Relaxed point defects in InScS3 (I41/amd)

Each is one defect in a periodic cell, named by the atoms that it adds and removes. Nearby atoms may have rearranged, and its site needn't be the most stable one. Unless it was free, the lattice is the bulk crystal's, which may come from another functional.

One In vacancy (In15S48Sc16), relaxed in r2SCAN:
79
Lattice="-7.6343 -7.6343 0 7.6343 -7.6343 0 11.4514 11.4514 16.0753" pbc="T T T"
In -0.025 -11.467 0.016
In -7.61 -7.619 0.016
S -1.84 -5.712 0.017
S 1.84 -5.739 0.017
S 1.863 -13.34 0.083
S 5.771 -5.745 0.083
In 3.817 -9.543 1.406
In 3.817 -1.909 1.538
S -0.03 -7.497 2.542
S 0.03 -3.954 2.542
S 7.672 -7.495 2.554
Sc 1.771 -5.762 2.619
Sc -1.771 -5.689 2.619
S 7.597 -3.957 2.554
S 3.798 -7.493 2.755
S -3.808 -7.403 2.794
Sc 5.845 -5.78 2.759
Sc 9.424 -5.671 2.759
S -3.798 -3.959 2.755
S 3.808 -4.048 2.794
S 1.984 -5.85 5.235
S -1.984 -5.601 5.235
S 5.626 -5.879 5.268
S 9.643 -5.573 5.268
Sc 3.737 -11.298 5.352
Sc 3.898 -7.787 5.352
Sc 3.89 -4.243 5.393
Sc 3.745 0.425 5.393
S 5.598 -9.588 5.475
S 2.036 -9.498 5.475
S 2.75 -1.909 5.493
S 4.884 -1.908 5.493
In 7.634 1.909 6.707
In 5.821 -9.42 8.035
S 3.749 -3.797 8.023
S 7.509 -3.717 8.035
S 11.505 -3.711 7.992
In 9.447 -2.031 8.035
S 0.126 -0.1 8.035
S 11.397 -0.106 7.992
S 3.885 -0.02 8.023
S 0.074 -3.715 8.097
S 7.56 -0.102 8.097
In 5.678 -1.994 8.261
In 1.956 -1.823 8.261
In 11.46 1.842 9.507
In 3.809 1.975 9.507
Sc 7.609 -3.656 10.6
S 9.385 -1.892 10.619
Sc 0.025 -0.161 10.6
S 5.884 5.71 10.619
Sc 7.624 -0.129 10.737
Sc 7.644 3.946 10.737
S 5.909 -5.751 10.807
S 9.36 -5.701 10.807
S 5.824 -1.88 10.781
S 5.899 1.927 10.837
S 9.369 1.89 10.837
S 9.445 5.697 10.781
S 7.632 0.171 13.322
S 15.276 0.181 13.265
S 7.637 3.646 13.322
S 15.261 3.636 13.265
Sc 2.027 1.928 13.381
Sc 5.607 1.925 13.418
Sc 9.662 1.893 13.418
Sc 13.242 1.889 13.381
S 11.44 0.13 13.535
S 3.824 0.168 13.512
S 11.444 3.649 13.512
S 3.828 3.688 13.535
In 7.658 -1.941 14.611
In 7.611 5.758 14.611
S 5.694 1.912 16.049
S 9.575 1.905 16.049
S 13.287 1.9 16.004
S 9.616 9.551 16.004
In 11.435 3.803 16.062
In 11.468 7.649 16.062
